Relaxed point defects in CuIn3As2Se2 (P-4m2)

Each is one defect in a periodic cell, named by the atoms that it adds and removes. Nearby atoms may have rearranged, and its site needn't be the most stable one. Unless it was free, the lattice is the bulk crystal's, which may come from another functional.

One interstitial Al atom (AlAs16Cu8In24Se16, charge +1), relaxed in r2SCAN+rVV10:
65
Lattice="-8.4482 -8.4482 0 8.4482 -8.4482 0 0 -8.4482 11.7306" pbc="T T T"
Cu -4.201 -12.705 0.031
Cu 0.006 -12.553 0.048
Cu 0.012 -8.418 0.021
Cu 0.007 -4.291 0.043
Cu -4.186 -4.232 0.05
Cu 0.004 -0.548 0.356
Al -0.037 -15.004 0.839
Se 2.152 -12.541 1.205
Se -6.255 -8.602 1.204
Se -2.084 -8.431 1.234
Se 2.123 -8.41 1.195
Se 6.302 -8.424 1.242
Se 2.121 -4.277 1.209
Se -2.092 -4.246 1.242
Se -2.119 -12.69 1.271
In 1.912 -14.755 2.741
In -6.281 -10.676 2.814
In 6.399 -10.614 2.827
In -2.042 -10.523 2.806
In 2.141 -10.473 2.786
In 2.049 -6.351 2.784
In -2.181 -6.345 2.831
In -2.127 -14.741 3.003
As 4.079 -14.788 4.247
As -4.166 -10.572 4.31
As 4.255 -10.518 4.297
As -0.043 -6.343 4.337
As 0.057 -18.999 4.355
As -4.313 -14.791 4.373
As 0.051 -10.578 4.354
As -0.022 -14.787 4.535
In 4.181 -16.888 5.821
In 4.182 -12.664 5.785
In -4.211 -16.912 5.909
In -8.444 -12.684 5.88
In -4.205 -12.65 5.88
In 0.003 -8.451 5.876
In -0.004 -16.935 5.993
In 0 -12.637 5.994
As 6.287 -12.652 7.336
As 2.16 -12.654 7.448
As -6.315 -12.647 7.411
As -2.142 -8.476 7.368
As 2.112 -8.494 7.437
As -2.137 -16.917 7.485
As 2.147 -16.939 7.463
As -2.141 -12.681 7.469
In 6.177 -14.781 8.807
In -6.154 -14.792 8.863
In 2.115 -14.793 8.939
In -2.187 -10.549 8.949
In -2.143 -19.058 8.963
In 2.119 -19.034 9.017
In -2.089 -14.794 9
In 2.161 -10.575 9.012
Se -0.006 -22.956 10.189
Se -0.026 -18.946 10.53
Se 0.032 -14.794 10.527
Se 4.227 -14.78 10.525
Se -0.03 -10.703 10.471
Se -4.196 -19.042 10.582
Se 4.229 -19.028 10.579
Se -4.196 -14.79 10.585
Cu -4.147 -16.926 11.719
Cu 4.216 -16.893 11.679

One interstitial Al atom (AlAs16Cu8In24Se16, charge -1), relaxed in r2SCAN+rVV10:
65
Lattice="-8.4482 -8.4482 0 8.4482 -8.4482 0 0 -8.4482 11.7306" pbc="T T T"
Cu -4.136 -12.679 0.021
Cu -4.157 -8.44 0.026
Cu 0.065 -8.424 0.004
Cu 4.309 -8.431 0.019
Cu 0.063 -4.252 0.008
Cu -4.158 -4.228 0.023
Al -0.097 -14.797 1.02
Se 2.18 -12.527 1.185
Se -6.271 -8.589 1.183
Se -2.05 -8.369 1.203
Se 2.163 -8.414 1.186
Se -2.053 -4.3 1.204
Se 2.163 -4.256 1.184
Se -2.066 -12.615 1.268
Se 6.382 -8.5 1.264
In 1.972 -14.778 2.742
In 2.048 -6.335 2.743
In 6.329 -10.653 2.75
In -6.359 -10.641 2.78
In -2.121 -10.461 2.752
In 2.09 -10.476 2.782
In -2.159 -6.336 2.826
In -2.116 -14.779 2.952
As -0.006 -19.002 4.338
As -4.298 -14.785 4.332
As 4.111 -14.785 4.269
As -4.226 -10.563 4.29
As -0.007 -10.564 4.337
As 4.225 -10.555 4.288
As -0.012 -6.335 4.341
As 0.006 -14.782 4.546
In 4.181 -16.901 5.822
In 4.181 -12.668 5.819
In -4.21 -12.648 5.85
In -8.432 -12.666 5.865
In 0.018 -8.453 5.864
In 4.247 -8.472 5.852
In 0.01 -16.938 5.973
In 0.005 -12.627 5.974
As 6.316 -12.666 7.359
As -6.312 -12.634 7.411
As -2.131 -8.464 7.36
As 2.141 -8.491 7.407
As -2.134 -16.914 7.457
As 2.152 -16.928 7.474
As -2.141 -12.664 7.453
As 2.15 -12.645 7.47
In -6.196 -14.788 8.844
In 6.158 -14.79 8.831
In -2.204 -19.042 8.946
In -2.207 -10.538 8.944
In 2.122 -19.023 9.021
In -2.135 -14.789 8.967
In 2.083 -14.786 8.961
In 2.124 -10.552 9.017
Se -0.013 -23.231 10.264
Se -0.058 -18.959 10.492
Se -0.023 -14.785 10.519
Se -0.058 -10.62 10.485
Se -4.227 -19.004 10.599
Se 4.222 -19.006 10.6
Se -4.222 -14.783 10.565
Se 4.216 -14.779 10.553
Cu 0.056 -21.013 11.701
Cu 0.05 -8.571 11.693

One interstitial Al atom (AlAs16Cu8In24Se16, atomic moments summing to 0.6 μB), relaxed in r2SCAN+rVV10:
65
Lattice="-8.4482 -8.4482 0 8.4482 -8.4482 0 0 -8.4482 11.7306" pbc="T T T"
Cu -4.179 -12.7 0.041
Cu 0.022 -12.55 0.04
Cu 0.03 -8.42 0.017
Cu 0.026 -4.293 0.044
Cu -4.177 -4.234 0.049
Cu 0.025 -0.547 0.352
Al -0.072 -14.995 0.857
Se 2.164 -12.519 1.203
Se -6.237 -8.624 1.21
Se -2.07 -8.406 1.223
Se 2.139 -8.407 1.193
Se -2.078 -4.28 1.233
Se 2.139 -4.283 1.21
Se -2.095 -12.65 1.277
Se 6.32 -8.471 1.257
In 1.903 -14.756 2.712
In -6.285 -10.683 2.819
In 6.38 -10.646 2.806
In -2.061 -10.496 2.787
In 2.137 -10.467 2.789
In 2.049 -6.352 2.784
In -2.187 -6.349 2.833
In -2.104 -14.741 2.966
As 4.065 -14.789 4.243
As -4.169 -10.567 4.318
As 4.251 -10.527 4.304
As -0.04 -6.344 4.343
As 0.047 -19.007 4.353
As -4.293 -14.79 4.35
As 0.042 -10.57 4.351
As -0.012 -14.783 4.541
In 4.174 -16.883 5.826
In 4.172 -12.67 5.788
In -4.208 -16.908 5.895
In -8.44 -12.682 5.881
In -4.203 -12.655 5.87
In 0.006 -8.453 5.877
In -0.002 -16.938 5.985
In 0.002 -12.631 5.989
As 6.287 -12.658 7.338
As -6.309 -12.649 7.41
As -2.141 -8.469 7.372
As 2.119 -8.491 7.434
As -2.136 -16.916 7.482
As 2.144 -16.938 7.473
As -2.14 -12.676 7.47
As 2.155 -12.654 7.46
In 6.171 -14.78 8.819
In -6.172 -14.791 8.866
In -2.162 -19.057 8.959
In 2.109 -19.037 9.021
In -2.106 -14.792 8.996
In 2.099 -14.793 8.954
In 2.152 -10.57 9.017
In -2.205 -10.545 8.953
Se -0.01 -22.966 10.201
Se -0.042 -18.945 10.523
Se 0.01 -14.796 10.531
Se 4.224 -14.78 10.538
Se -0.041 -10.704 10.471
Se -4.204 -19.039 10.59
Se 4.218 -19.026 10.589
Se -4.206 -14.79 10.585
Cu -4.142 -16.922 11.722
Cu 4.239 -16.893 11.693

One interstitial Al atom (AlAs32Cu16In48Se32, charge +2, atomic moments summing to 0.6 μB), relaxed in r2SCAN+rVV10:
129
Lattice="8.4482 8.4482 -11.7306 8.4482 -8.4482 -11.7306 -8.4482 8.4482 -11.7306" pbc="T T T"
As 8.462 6.433 -31.04
As 6.348 4.237 -27.834
As 10.566 4.235 -27.83
As 6.33 8.45 -27.788
In 2.116 2.102 -26.276
In 6.362 2.115 -26.302
In 10.55 2.114 -26.297
In 14.79 2.101 -26.271
In 2.123 6.34 -26.266
In 6.349 6.325 -26.263
In 10.564 6.324 -26.261
In 2.123 10.558 -26.265
Se 4.234 2.139 -24.72
Se 8.454 2.115 -24.717
Se 12.674 2.138 -24.712
Se 4.24 6.346 -24.706
Se 8.456 6.34 -24.702
Se 4.24 10.548 -24.706
Cu 4.256 4.244 -23.509
Cu 8.454 4.225 -23.515
Cu 4.248 8.448 -23.495
Se 6.359 0.001 -22.297
Se 10.547 0.002 -22.293
Se 6.353 4.23 -22.304
Se 10.554 4.23 -22.302
Se 2.134 4.282 -22.343
Se 2.131 8.45 -22.313
Se 6.351 8.45 -22.298
Se 2.135 12.618 -22.342
Se 2.191 0.001 -22.24
Se 14.727 -0.001 -22.24
Al 0.012 0.001 -20.959
In 6.39 2.124 -20.744
In 10.529 2.126 -20.739
In 2.291 2.295 -20.695
In 6.353 6.341 -20.727
In 2.138 6.371 -20.718
In 2.139 10.529 -20.718
As 0.014 2.017 -19.311
As 8.458 -2.109 -19.167
As 8.457 2.111 -19.167
As 0.008 6.331 -19.212
As 4.244 6.338 -19.183
As 8.453 6.337 -19.178
As 0.008 10.567 -19.213
As 4.245 10.56 -19.182
As 4.323 -2.124 -19.131
As 12.6 -2.125 -19.135
As 4.323 2.126 -19.131
As 12.601 2.127 -19.135
In 0.011 4.225 -17.652
In 0.011 12.673 -17.654
In 4.239 0.001 -17.603
In 8.458 0.001 -17.625
In 12.684 0.001 -17.61
In 8.453 4.231 -17.632
In 4.258 4.26 -17.6
In 0.008 8.449 -17.649
In 4.234 8.449 -17.636
In 0.014 0.002 -17.54
As 6.362 -4.228 -16.057
As 10.549 -4.227 -16.061
As 2.142 0.002 -16.054
As 6.353 0.001 -16.068
As 10.567 0.001 -16.075
As -2.1 4.214 -16.103
As 2.118 4.216 -16.098
As 6.362 4.23 -16.056
As 10.549 4.227 -16.062
As -2.104 8.449 -16.101
As 2.117 8.449 -16.097
As 6.342 8.449 -16.08
In -2.086 6.335 -14.571
In 2.103 6.337 -14.565
In 6.343 -2.109 -14.531
In -2.099 2.127 -14.532
In 2.117 2.128 -14.53
In 6.343 2.112 -14.53
In -6.331 6.346 -14.546
In 6.341 6.349 -14.539
Se 8.455 -6.336 -12.952
Se 4.224 -2.101 -12.972
Se 8.458 -2.104 -12.964
Se 0.008 2.106 -12.971
Se 4.224 2.101 -12.971
Se 8.458 2.102 -12.963
Se -4.214 6.307 -12.989
Se 0.006 6.33 -12.986
Se 4.227 6.313 -12.979
Se 8.456 6.335 -12.952
Cu -4.069 8.448 -11.934
Cu 4.093 8.451 -11.902
Cu 4.203 -4.204 -11.776
Cu 8.458 -4.211 -11.774
Cu 0.008 -0.001 -11.765
Cu 4.217 0 -11.76
Cu 8.458 0 -11.754
Cu -4.191 4.203 -11.778
Cu 0.007 4.222 -11.784
Cu 4.204 4.206 -11.775
Cu 8.459 4.211 -11.774
Cu 0.005 8.448 -11.801
Se 6.33 -4.165 -10.614
Se 2.112 0.002 -10.566
Se 6.335 0.001 -10.582
Se -2.095 4.221 -10.574
Se 2.106 4.222 -10.571
Se 6.331 4.167 -10.614
In 6.188 -6.152 -8.966
In 2.107 -2.106 -8.995
In 6.326 -2.077 -8.987
In -2.095 2.11 -8.997
In 2.107 2.11 -8.995
In 6.326 2.08 -8.987
In -6.157 6.157 -8.964
In 6.187 6.153 -8.965
In -2.058 6.327 -9.014
In 2.081 6.327 -9.009
As 4.218 -2.11 -7.453
As 4.218 2.111 -7.453
As 0.005 2.113 -7.447
In 4.207 -4.188 -5.872
In 0.003 0.001 -5.905
In 4.224 0.001 -5.905
In -4.19 4.19 -5.871
In 0.005 4.219 -5.902
In 4.207 4.19 -5.872
As 2.115 0 -4.352
Cu 0.012 -0.001 -0.033

One interstitial F atom (As16Cu8FIn24Se16, charge -1), relaxed in r2SCAN+rVV10:
65
Lattice="-8.4482 -8.4482 0 8.4482 -8.4482 0 0 -8.4482 11.7306" pbc="T T T"
Cu 0.009 -12.681 0
Cu 4.182 -12.698 0.004
Cu -0.013 -8.454 0
Se -6.374 -8.456 1.128
Se -2.133 -12.677 1.163
Se 2.091 -12.723 1.23
Se -2.143 -8.453 1.193
Se 2.097 -8.455 1.207
Se 6.315 -8.453 1.202
Se -2.132 -4.228 1.161
Se 2.094 -4.188 1.223
In -2.09 -6.322 2.747
In 2.098 -6.314 2.749
In -2.165 -14.769 2.754
In -2.091 -10.583 2.75
In 2.103 -10.594 2.752
In 6.293 -10.584 2.753
In 2.098 -14.921 2.861
In -6.346 -10.444 2.853
As -0.073 -19.084 4.291
F 2.112 -16.886 4.288
As -4.257 -14.8 4.309
As -0.08 -14.714 4.29
As 4.277 -14.704 4.288
As -4.173 -10.639 4.292
As 0.003 -10.549 4.304
As 4.197 -10.544 4.307
As 0.002 -6.356 4.304
In 0.114 -16.898 5.721
In 4.061 -16.893 5.707
In -4.216 -16.898 5.88
In -4.221 -12.703 5.875
In 8.409 -12.706 5.866
In -0.041 -12.646 5.867
In 4.229 -12.641 5.869
In -0.052 -8.453 5.878
As -2.048 -16.9 7.35
As -2.219 -8.452 7.343
As 2.092 -16.892 7.45
As -6.356 -12.665 7.402
As -2.128 -12.674 7.441
As 2.095 -12.673 7.399
As 6.322 -12.675 7.439
As 2.092 -8.444 7.397
In -2.111 -18.975 8.93
In -6.351 -14.781 8.941
In -2.108 -14.823 8.929
In 6.305 -14.825 8.928
In 2.097 -10.554 8.938
In -2.144 -10.524 8.929
In 2.1 -19.004 8.96
In 2.1 -14.779 8.96
Se -0.024 -23.229 10.498
Se -4.229 -19.009 10.498
Se -0.01 -19.014 10.526
Se 4.213 -19.029 10.53
Se -4.226 -14.794 10.495
Se -0.008 -14.785 10.529
Se 4.214 -14.785 10.528
Se -0.024 -10.568 10.496
Cu -4.249 -16.901 11.699
Cu 4.207 -16.908 11.721
Cu 8.408 -16.901 11.684
Cu 0.008 -12.669 11.726
Cu 4.186 -12.668 11.726

One interstitial F atom (As16Cu8FIn24Se16, charge +1), loosely relaxed in r2SCAN+rVV10:
65
Lattice="-8.4482 -8.4482 0 8.4482 -8.4482 0 0 -8.4482 11.7306" pbc="T T T"
Cu -0.025 -16.724 0.026
Cu -0.004 -12.64 0.008
Cu -4.226 -4.23 0.002
Cu 4.225 -4.231 0.008
F -0.079 -6.882 0.22
Cu -0.047 -8.813 0.416
Se 2.085 -4.212 1.148
Se -2.116 -12.7 1.206
Se 2.111 -12.693 1.195
Se 2.22 -8.565 1.223
Se -6.368 -8.438 1.193
Se 6.344 -8.441 1.227
Se -2.099 -4.212 1.155
Se -2.28 -8.569 1.262
In -6.338 -10.57 2.739
In -2.06 -6.362 2.687
In 2.058 -6.369 2.667
In -2.124 -14.786 2.804
In 2.124 -14.79 2.779
In -2.124 -10.656 2.839
In 2.143 -10.638 2.82
In 6.354 -10.576 2.759
As 0.013 -19.009 4.297
As -4.283 -14.771 4.255
As 0.009 -14.789 4.308
As 4.267 -14.771 4.259
As -4.259 -10.564 4.308
As 0.015 -10.58 4.32
As 4.263 -10.57 4.316
As 0.003 -6.348 4.275
In -4.298 -12.677 5.83
In 4.254 -12.685 5.839
In -4.213 -8.429 5.815
In 0.006 -8.448 5.843
In 4.229 -8.426 5.814
In -0.01 -4.231 5.832
In 0.005 -16.895 5.853
In -0.003 -12.689 5.867
As -2.164 -12.648 7.336
As -2.112 -16.895 7.392
As 2.129 -16.942 7.39
As -6.37 -12.689 7.418
As 2.132 -12.686 7.388
As 6.346 -12.664 7.408
As 2.131 -8.46 7.376
As -2.115 -8.425 7.372
In -2.121 -18.999 8.947
In -6.323 -14.814 8.932
In -2.18 -14.76 8.871
In 2.258 -14.833 8.886
In 6.364 -14.78 8.934
In 2.122 -10.566 8.917
In -2.111 -10.545 8.89
In 2.135 -19.034 8.964
Se 0.05 -14.07 10.091
Se 0.02 -23.152 10.498
Se -4.232 -19.037 10.5
Se -0.004 -19.004 10.529
Se 4.259 -19.035 10.498
Se -4.214 -14.788 10.523
Se 4.274 -14.799 10.54
Se -0.001 -10.3 10.454
Cu -4.301 -16.921 11.672
Cu 4.293 -16.932 11.688
Cu -0.012 -12.33 11.683

One interstitial O atom (As16Cu8In24OSe16, charge -2), relaxed in r2SCAN+rVV10:
65
Lattice="-8.4482 -8.4482 0 8.4482 -8.4482 0 0 -8.4482 11.7306" pbc="T T T"
Cu 0.054 -12.71 0.028
Cu 4.169 -12.705 0.033
Cu -4.274 -12.644 0.047
Cu -0.004 -8.451 0.005
Cu 0.051 -4.186 0.039
Se -6.349 -8.447 1.059
Se -2.11 -12.681 1.155
Se -2.121 -8.454 1.223
Se 2.105 -8.456 1.219
Se 6.321 -8.456 1.222
Se -2.12 -4.23 1.152
Se 2.108 -12.78 1.289
Se 2.108 -4.124 1.293
In 2.118 -10.621 2.744
In 2.114 -6.287 2.739
In -2.174 -14.756 2.764
In -2.051 -10.605 2.762
In 6.278 -10.604 2.763
In -2.054 -6.305 2.762
In 2.115 -15.084 2.98
In -6.327 -10.262 2.975
As -0.101 -19.142 4.293
O 2.122 -16.899 4.29
As -4.259 -14.82 4.324
As -0.108 -14.664 4.3
As 4.334 -14.657 4.306
As -4.111 -10.695 4.303
As 0.035 -10.535 4.321
As 4.195 -10.53 4.325
As 0.034 -6.373 4.319
In 0.299 -16.905 5.596
In 3.93 -16.901 5.603
In -4.165 -16.898 5.921
In -4.19 -12.73 5.894
In -0.037 -12.627 5.891
In 4.261 -12.621 5.895
In -0.067 -8.453 5.911
In -0.035 -4.282 5.887
As -1.941 -16.899 7.311
As -2.286 -8.45 7.304
As -6.338 -12.661 7.414
As 2.113 -12.685 7.416
As 2.107 -8.447 7.403
As 2.111 -16.898 7.518
As -2.11 -12.678 7.478
As 6.341 -12.674 7.477
In -2.075 -18.943 8.929
In -2.07 -14.855 8.928
In 6.307 -14.854 8.923
In -6.333 -14.784 8.945
In 2.115 -10.556 8.948
In -2.141 -10.496 8.922
In 2.113 -19.013 9.001
In 2.115 -14.784 9.003
Se -0.017 -23.236 10.488
Se -4.198 -19.012 10.495
Se -4.197 -14.786 10.488
Se -0.018 -10.56 10.49
Se 0.003 -19.035 10.564
Se 4.237 -19.034 10.554
Se 0.004 -14.758 10.569
Se 4.237 -14.761 10.559
Cu -4.196 -16.897 11.681
Cu 4.217 -16.901 11.729
Cu 8.402 -16.897 11.682

One interstitial O atom (As16Cu8In24OSe16), loosely relaxed in r2SCAN+rVV10:
65
Lattice="-8.4482 -8.4482 0 8.4482 -8.4482 0 0 -8.4482 11.7306" pbc="T T T"
Cu 0.009 -12.682 0
Se 2.153 -4.371 1.014
Se 2.107 -12.721 1.203
Se -2.091 -12.646 1.22
Se -6.355 -8.465 1.175
Se 2.109 -8.474 1.179
Se -2.127 -8.44 1.189
Se 6.338 -8.407 1.207
Se -2.129 -4.238 1.179
In -6.192 -10.707 2.529
In 2.131 -10.593 2.735
In 6.324 -10.55 2.72
In 2.102 -6.358 2.729
In -2.116 -14.756 2.792
In 2.071 -14.846 2.81
In -2.085 -10.534 2.786
In -2.123 -6.335 2.757
As 0.13 -19.305 4
As -4.251 -14.771 4.287
As 4.211 -14.778 4.296
As -0.025 -14.625 4.343
As -4.237 -10.562 4.258
As 4.233 -10.556 4.284
As 0.038 -10.48 4.287
As -0.001 -6.301 4.285
O 0.732 -17.76 4.614
In 4.141 -16.9 5.814
In -4.232 -12.653 5.83
In 4.21 -12.661 5.846
In -0.014 -8.396 5.845
In 4.19 -8.438 5.82
In 0.003 -21.12 5.888
In -0.009 -12.535 5.876
In 0.021 -16.527 6.115
As -2.151 -8.476 7.347
As -2.168 -16.929 7.411
As -2.128 -12.66 7.402
As 6.324 -12.674 7.399
As -6.322 -12.619 7.41
As 2.115 -12.632 7.42
As 2.099 -8.404 7.397
As 2.174 -16.797 7.532
In -2.129 -14.788 8.928
In 6.362 -14.823 8.89
In -6.318 -14.742 8.94
In -2.119 -10.55 8.944
In 2.114 -10.512 8.941
In -2.094 -19.035 8.967
In 2.118 -18.966 8.972
In 2.181 -14.688 9.042
Se 0.007 -23.222 10.489
Se -4.215 -18.985 10.509
Se 0.007 -19.013 10.534
Se 4.237 -19.006 10.535
Se -4.214 -14.77 10.516
Se -0.012 -14.795 10.498
Se 4.325 -14.787 10.532
Se -0.002 -10.546 10.513
Cu -4.127 -21.104 11.661
Cu 4.208 -21.119 11.725
Cu -4.233 -16.876 11.721
Cu -0.004 -16.895 11.723
Cu 4.233 -16.899 11.728
Cu 8.436 -16.875 11.704
Cu -0.03 -12.678 11.683

One interstitial Ni atom (As16Cu8In24NiSe16, charge +2, atomic moments summing to 1.8 μB), loosely relaxed in r2SCAN+rVV10:
65
Lattice="-8.4482 -8.4482 0 8.4482 -8.4482 0 0 -8.4482 11.7306" pbc="T T T"
Cu 4.177 -12.682 0.009
Cu -0.023 -12.649 0.007
Cu -0.007 -8.435 0.007
Cu 4.23 -4.24 0.003
Se -2.123 -12.661 1.215
Se 2.081 -12.661 1.206
Se -2.128 -8.461 1.205
Se 2.122 -8.471 1.196
Se -6.386 -8.415 1.246
Se -2.142 -4.267 1.175
Se 2.102 -4.292 1.166
Se 6.391 -8.428 1.271
Ni 0.043 -17.708 2.257
In -2.099 -14.717 2.839
In 2.11 -14.719 2.827
In -6.274 -10.716 2.789
In 6.276 -10.702 2.825
In -2.094 -10.553 2.793
In 2.092 -10.557 2.787
In -2.118 -6.354 2.774
In 2.129 -6.373 2.774
As -0.006 -18.902 4.338
As -4.23 -14.771 4.327
As 4.234 -14.767 4.324
As -4.207 -10.548 4.328
As 0.001 -10.527 4.339
As 4.189 -10.55 4.336
As 0.004 -6.313 4.283
As 0.008 -14.731 4.367
In -8.424 -12.665 5.838
In -4.214 -16.875 5.875
In 4.202 -16.873 5.869
In -0.006 -16.813 5.949
In -4.214 -12.661 5.881
In 4.221 -12.662 5.887
In 0.01 -12.621 5.912
In -0.006 -8.402 5.867
As -2.115 -12.662 7.44
As 2.125 -12.665 7.45
As -6.334 -12.637 7.413
As 6.357 -12.626 7.394
As -2.122 -8.435 7.4
As 2.11 -8.439 7.404
As -2.134 -16.871 7.457
As 2.124 -16.873 7.454
In -6.334 -14.77 8.92
In 6.335 -14.758 8.906
In -2.113 -10.537 8.945
In -2.11 -18.99 8.973
In 2.117 -18.991 8.975
In -2.124 -14.762 8.991
In 2.13 -14.77 8.997
In 2.11 -10.539 8.953
Se -0.007 -23.181 10.489
Se -4.235 -19.027 10.537
Se 0.001 -18.997 10.541
Se 4.241 -19.022 10.538
Se -4.264 -14.795 10.547
Se -0.001 -14.772 10.545
Se 4.273 -14.796 10.545
Se -0.004 -10.534 10.524
Cu -0.009 -25.26 11.666
Cu -4.22 -16.916 11.7
Cu 4.24 -16.915 11.721
Cu -0.022 -12.642 11.726

One interstitial Ni atom (As16Cu8In24NiSe16, charge +4, atomic moments summing to 3.4 μB), loosely relaxed in r2SCAN+rVV10:
65
Lattice="-8.4482 -8.4482 0 8.4482 -8.4482 0 0 -8.4482 11.7306" pbc="T T T"
Cu -0.005 -16.887 0.022
Se -2.137 -12.642 1.169
Se 2.084 -12.642 1.167
Se -2.126 -8.445 1.193
Se 2.102 -8.446 1.188
Se -2.135 -4.243 1.172
Se 2.083 -4.241 1.173
Se -6.34 -8.442 1.254
Se 6.363 -8.448 1.28
Ni 0.072 -16.99 2.651
In -2.207 -14.664 2.806
In 2.204 -14.66 2.805
In -6.252 -10.677 2.823
In 6.241 -10.677 2.82
In -2.096 -10.555 2.771
In 2.095 -10.552 2.769
In -2.099 -6.334 2.77
In 2.096 -6.338 2.769
As -0.004 -14.891 4.224
As -0.01 -18.941 4.263
As -4.277 -14.775 4.337
As 4.271 -14.78 4.339
As -4.175 -10.555 4.341
As -0.001 -10.591 4.308
As 4.167 -10.562 4.341
As -0.003 -6.333 4.306
In 4.234 -16.891 5.877
In -8.436 -12.694 5.889
In -4.217 -12.668 5.888
In 0.016 -12.701 5.871
In 4.23 -12.67 5.888
In 0.001 -8.461 5.859
In 4.217 -8.444 5.868
In -0.002 -16.898 5.985
As -2.149 -16.894 7.44
As 2.145 -16.892 7.443
As -2.1 -12.703 7.415
As 2.12 -12.706 7.425
As -6.326 -12.643 7.429
As 6.343 -12.649 7.42
As -2.102 -8.449 7.408
As 2.106 -8.447 7.403
In -6.348 -14.787 8.929
In 6.363 -14.786 8.926
In -2.082 -10.563 8.921
In 2.095 -10.559 8.922
In -2.116 -19.003 8.967
In 2.128 -18.995 8.98
In -2.117 -14.79 8.974
In 2.132 -14.794 8.987
Se 0.005 -23.233 10.533
Se -4.253 -19.018 10.516
Se -0.001 -19.001 10.532
Se 4.266 -19.016 10.529
Se -4.251 -14.783 10.53
Se 0 -14.781 10.537
Se 4.266 -14.78 10.539
Se 0.005 -10.547 10.531
Cu -0.031 -21.115 11.72
Cu 4.192 -21.121 11.727
Cu -4.203 -16.905 11.679
Cu -0.018 -16.891 11.729
Cu 4.199 -16.901 11.707
Cu -0.03 -12.662 11.722
Cu 4.191 -12.668 11.729

One interstitial Ni atom (As16Cu8In24NiSe16, charge +1, atomic moments summing to 0.9 μB), loosely relaxed in r2SCAN+rVV10:
65
Lattice="-8.4482 -8.4482 0 8.4482 -8.4482 0 0 -8.4482 11.7306" pbc="T T T"
Cu 4.185 -12.679 0.015
Cu -0.018 -12.642 0.006
Cu -0.004 -8.428 0.006
Cu -0.014 -4.188 0
Cu 4.233 -4.242 0.003
Se -2.12 -12.656 1.212
Se 2.082 -12.654 1.208
Se -2.124 -8.458 1.207
Se 2.121 -8.461 1.193
Se -6.374 -8.412 1.243
Se -2.136 -4.265 1.179
Se 2.107 -4.284 1.172
Se 6.389 -8.427 1.264
Ni 0.051 -17.711 2.247
In -2.103 -14.718 2.827
In 2.105 -14.72 2.818
In -6.289 -10.712 2.796
In 6.282 -10.698 2.818
In -2.102 -10.556 2.788
In 2.083 -10.553 2.779
In -2.125 -6.355 2.771
In 2.122 -6.372 2.77
As -4.232 -14.77 4.323
As 4.229 -14.767 4.323
As -4.213 -10.548 4.328
As -0.006 -10.529 4.338
As 4.187 -10.544 4.324
As 0 -6.318 4.285
As -0.019 -18.901 4.351
As 0.003 -14.734 4.362
In -8.419 -12.669 5.838
In -4.217 -16.876 5.873
In 4.198 -16.875 5.87
In -4.214 -12.662 5.884
In 4.221 -12.657 5.879
In 0.006 -12.626 5.911
In -0.009 -8.409 5.871
In -0.017 -16.813 5.955
As -2.114 -12.666 7.445
As 2.127 -12.669 7.443
As -6.33 -12.645 7.418
As 6.358 -12.631 7.389
As -2.125 -8.439 7.402
As 2.11 -8.444 7.406
As -2.142 -16.871 7.463
As 2.12 -16.88 7.453
In -6.331 -14.78 8.931
In 6.332 -14.761 8.909
In -2.105 -18.999 8.973
In 2.119 -18.997 8.982
In -2.126 -14.766 9.003
In 2.126 -14.775 8.996
In -2.11 -10.54 8.955
In 2.115 -10.547 8.956
Se -0.007 -23.176 10.486
Se -4.228 -19.03 10.535
Se 0.004 -18.99 10.539
Se 4.245 -19.021 10.542
Se 0.003 -14.765 10.547
Se 4.269 -14.794 10.54
Se 0.004 -10.529 10.526
Se -4.26 -14.792 10.555
Cu -0.005 -25.252 11.669
Cu -4.211 -16.918 11.695
Cu 4.244 -16.911 11.72

One interstitial Ni atom (As16Cu8In24NiSe16, charge +3, atomic moments summing to 0.9 μB), loosely relaxed in r2SCAN+rVV10:
65
Lattice="-8.4482 -8.4482 0 8.4482 -8.4482 0 0 -8.4482 11.7306" pbc="T T T"
Cu -0.018 -8.44 0.018
Cu 4.163 -8.425 -0.001
Cu -0.013 -4.205 0.017
Cu 4.162 -4.221 0.001
Ni -5.31 -6.324 0.779
Se -2.154 -12.661 1.172
Se 2.035 -12.719 1.192
Se -6.414 -8.375 1.19
Se -2.155 -8.434 1.171
Se 2.085 -8.446 1.212
Se 6.295 -8.435 1.171
Se -2.152 -4.215 1.174
Se 2.087 -4.198 1.215
In -2.152 -14.773 2.733
In -2.086 -10.552 2.745
In 6.362 -10.543 2.746
In -2.168 -6.325 2.746
In -6.263 -10.564 2.826
In 2.185 -10.526 2.824
In 2.078 -6.323 2.797
In 2.057 -14.771 3.109
As 0.018 -18.975 4.276
As -4.239 -14.774 4.295
As 0.019 -10.571 4.275
As 4.289 -10.565 4.329
As -4.158 -10.535 4.33
As -0.055 -6.324 4.286
As -0.137 -14.772 4.398
As 4.273 -14.774 4.421
In -4.23 -12.675 5.85
In 8.426 -12.653 5.817
In -0.023 -8.446 5.815
In -4.229 -16.874 5.85
In -0.018 -16.922 5.898
In 4.235 -16.914 5.933
In -0.02 -12.623 5.898
In 4.232 -12.634 5.93
As -2.137 -16.903 7.435
As 2.098 -16.893 7.434
As 2.096 -12.656 7.432
As -6.36 -12.639 7.365
As -2.139 -12.642 7.434
As 6.359 -12.639 7.434
As -2.088 -8.459 7.436
As 2.088 -8.461 7.364
In -6.441 -14.774 8.834
In 2.088 -19.015 8.947
In -1.983 -14.772 8.906
In 6.311 -14.771 8.925
In 2.089 -10.534 8.943
In -2.114 -18.998 8.982
In 2.118 -14.775 8.953
In -2.113 -10.55 8.983
Se -4.269 -14.771 10.384
Se -0.024 -23.218 10.495
Se -4.25 -19 10.53
Se -0.001 -18.994 10.546
Se 4.199 -18.993 10.531
Se 4.221 -14.772 10.522
Se 0.001 -10.549 10.545
Se 0.031 -14.771 10.565
Cu -0.051 -21.114 11.707
Cu 4.16 -21.096 11.702
Cu -4.29 -16.896 11.697
Cu 8.399 -16.876 11.706
